Relaxed crystal structures

CsCoF4 (P4/nmm), relaxed in r2SCAN+U:
{"group": "P4/nmm", "origin": 2, "cell": {"a": 7.826, "c": 6.339}, "sites": [["Cs", "2b", 0.75, 0.25, 0.5], ["Cs", "2c", 0.25, 0.25, 0.4333], ["Co", "4d", 0, 0, 0], ["F", "8i", 0.25, -0.0034, 0.0499], ["F", "8j", -0.0305, -0.0305, 0.2823]]}

CsCo2F7 (Pmc21), relaxed in r2SCAN+U:
{"group": "Pmc2_1", "cell": {"a": 10.118, "b": 5.413, "c": 5.428}, "sites": [["Cs", "2a", 0, 0.2665, 0.5], ["Co", "4c", 0.3164, 0.2487, 0.006], ["F", "2b", 0.5, 0.3034, 0.0153], ["F", "4c", 0.1368, 0.2139, -0.0017], ["F", "4c", 0.2944, 0.4613, 0.2943], ["F", "4c", 0.3344, -0.0385, 0.2176]]}

CoFeF6 (P2/c), relaxed in r2SCAN+U:
{"group": "P2/c", "cell": {"a": 7.469, "b": 7.483, "c": 10.541, "beta": 134.86}, "sites": [["Co", "2a", 0, 0, 0], ["Co", "2d", 0.5, 0, 0], ["Fe", "2b", 0.5, 0.5, 0], ["Fe", "2c", 0, 0.5, 0], ["F", "4g", 0.0052, 0.2495, 0.0449], ["F", "4g", 0.2064, 0.4532, 0.9563], ["F", "4g", 0.2146, 0.0442, 0.9724], ["F", "4g", 0.2924, 0.0392, 0.7578], ["F", "4g", 0.3002, 0.4616, 0.7499], ["F", "4g", 0.4151, 0.2494, 0.4537]]}

CoFeF6 (C2/m), relaxed in r2SCAN+U:
{"group": "I2/m", "cell": {"a": 7.472, "b": 7.475, "c": 7.446, "beta": 89.74}, "sites": [["Co", "4e", 0.25, 0.25, 0.25], ["Fe", "4f", 0.25, 0.25, 0.75], ["F", "8j", -0.0009, 0.2909, 0.2047], ["F", "8j", 0.2882, 0.2047, 0.004], ["F", "4i", 0.2038, 0, 0.2809], ["F", "4i", 0.2027, 0, 0.7116]]}

CoFeF6 (P2/c), relaxed in r2SCAN+U:
{"group": "P2/c", "cell": {"a": 5.342, "b": 5.037, "c": 7.365, "beta": 94.34}, "sites": [["Co", "2a", 0, 0, 0], ["Fe", "2b", 0.5, 0.5, 0], ["F", "2e", 0, -0.1044, 0.25], ["F", "2f", 0.5, 0.6129, 0.25], ["F", "4g", 0.307, 0.1947, 0.0563], ["F", "4g", 0.8092, 0.3006, 0.0561]]}
